Relaxed structures from a DFT study of the aqueous equilibrium [Sn(OH)4(H2O)2] + HSO4⁻ + H⁺ ⇌ [Sn(SO4)(OH)2(H2O)3] + H2O; ligand, in any protonation state: sulfate

They can include metastable forms and fragments. Learned potentials proposed many of the starting structures.

A dissolved species (8 H, 9 O, 1 S and 1 Sn atoms, singlet), relaxed in B3LYP-D4 in a continuum of water:
19
pbc="F F F"
Sn 0.397 -0.634 -0.3
O -3.346 1.77 -0.152
S -1.914 1.686 0.054
O -1.519 1.89 1.464
O -1.147 2.577 -0.842
O -1.494 0.23 -0.312
O 2.274 -1.204 0.061
O -0.54 -2.174 0.966
O -0.124 -1.615 -1.956
O 1.028 1.198 -1.303
O 0.577 0.351 1.635
H 2.621 -1.724 -0.683
H -0.04 -2.45 1.756
H -0.788 -2.991 0.495
H 0.581 -2.225 -2.232
H 1.862 1.589 -0.987
H 0.309 1.898 -1.221
H 1.425 0.802 1.794
H -0.161 1.025 1.762

A dissolved species (8 H, 9 O, 1 S and 1 Sn atoms, singlet), relaxed in B3LYP-D4 in a continuum of water:
19
pbc="F F F"
Sn 0.68 -0.226 -0.564
O 0.009 0.141 1.501
S -1.292 0.774 1.935
O -1.448 0.728 3.363
O -2.403 -0.142 1.324
O -1.406 2.098 1.33
O -1.281 -0.69 -0.864
O 0.266 1.936 -0.786
O 2.525 0.054 0.134
O 1.162 -0.459 -2.491
O 0.813 -2.341 0.07
H -2.1 -0.406 0.36
H -1.638 -0.276 -1.667
H -0.39 2.239 -0.104
H -0.091 2.193 -1.656
H 2.51 0.32 1.068
H 2.098 -0.251 -2.644
H 0.272 -2.978 -0.431
H 1.712 -2.714 0.12

A dissolved species (6 H, 8 O, 1 S and 1 Sn atoms, singlet), relaxed in B3LYP-D4 in a continuum of water:
16
pbc="F F F"
Sn -0.129 -0.07 -0.431
O 0.724 -0.915 1.341
S 0.688 0.357 2.23
O 2.027 0.776 2.581
O -0.208 0.171 3.351
O 0.067 1.322 1.185
O 1.889 0.64 -0.96
O -1.099 1.281 -1.514
O -2.036 -0.716 0.469
O 0.201 -1.76 -1.419
H 2.26 0.269 -1.781
H -1.252 0.96 -2.419
H -2.09 -1.651 0.737
H -0.214 -1.742 -2.298
H 2.004 1.607 -1.011
H -2.832 -0.529 -0.062

A dissolved species (8 H, 9 O, 1 S and 1 Sn atoms, singlet), relaxed in B3LYP-D4 in a continuum of water:
19
pbc="F F F"
Sn -0.046 -0.776 0.207
O 0.05 2.289 -3.02
S 0.367 1.908 -1.658
O -0.327 2.737 -0.649
O 1.821 1.863 -1.391
O -0.159 0.454 -1.466
O -0.001 -1.568 2.037
O 2.015 -0.079 0.347
O 0.323 -2.292 -1.035
O -0.747 1.006 1.25
O -2.216 -1.029 -0.078
H 0.282 -2.496 2.004
H 2.156 0.713 -0.26
H 2.324 0.168 1.237
H 0.37 -3.134 -0.552
H -0.642 1.823 0.668
H -0.318 1.189 2.105
H -2.478 -1.889 -0.454
H -2.775 -0.886 0.708

A dissolved species (8 H, 9 O, 1 S and 1 Sn atoms, singlet), relaxed in B3LYP-D4 in a continuum of water:
19
pbc="F F F"
Sn 0.331 0.145 0.636
O 1.279 -0.399 -1.142
S 0.619 -0.8 -2.496
O 1.694 -1.042 -3.437
O -0.193 -2.005 -2.218
O -0.25 0.333 -2.883
O -1.167 -1.351 0.116
O 1.124 -1.215 1.858
O 1.39 1.806 0.958
O -1.201 0.626 2.154
O -0.997 1.35 -0.6
H -0.925 -1.798 -0.754
H -1.29 -2.048 0.785
H 1.864 -0.84 2.363
H 2.015 1.678 1.691
H -1.751 1.414 1.983
H -0.858 0.722 3.061
H -0.848 2.309 -0.508
H -0.836 1.114 -1.569

A dissolved species with 12 outer waters (32 H, 21 O, 1 S and 1 Sn atoms, singlet), relaxed in B3LYP-D4 in a continuum of water:
55
pbc="F F F"
Sn 0.149 -0.219 0.339
O -3.675 2.02 0.127
S -2.327 1.912 0.672
O -2.291 1.878 2.147
O -1.426 2.955 0.148
O -1.781 0.544 0.184
O 2.053 -0.805 0.654
O -0.625 -1.849 1.495
O -0.134 -1.095 -1.463
O 0.741 1.637 -0.538
O 0.252 0.704 2.269
H 2.492 -1.026 -0.183
H 0.097 -2.244 2.053
H -1.112 -2.606 0.985
H 0.187 -2.012 -1.462
H 1.661 1.97 -0.285
H 0.057 2.335 -0.341
H 1.126 1.226 2.46
H -0.536 1.248 2.5
O 3.697 0.617 -2.127
H 3.996 -0.281 -1.918
H 2.821 0.501 -2.569
O -1.935 -3.664 0.299
H -1.458 -4.041 -0.456
H -2.722 -3.188 -0.093
O 1.735 -2.409 2.755
H 2.063 -1.967 1.928
H 2.1 -3.307 2.745
O -3.972 -2.238 -0.693
H -4.696 -2.759 -1.072
H -3.544 -1.775 -1.465
O 3.274 -0.433 4.107
H 4.198 -0.722 4.062
H 2.757 -1.179 3.729
O 2.496 1.796 2.709
H 2.92 1.024 3.16
H 2.902 1.865 1.818
O -0.664 2.468 -3.421
H -0.666 2.805 -4.329
H -0.006 1.733 -3.426
O -2.613 -1.033 -2.679
H -1.722 -1.036 -2.258
H -2.867 -0.079 -2.723
O 1.191 0.359 -3.331
H 0.705 -0.233 -2.699
H 1.225 -0.128 -4.168
O -2.71 -0.747 3.232
H -2.017 -1.187 2.706
H -2.663 0.181 2.929
O -3.241 1.657 -2.765
H -3.431 1.886 -1.835
H -2.333 1.996 -2.948
O 3.219 2.212 -0.002
H 3.524 1.629 -0.75
H 3.53 3.105 -0.214
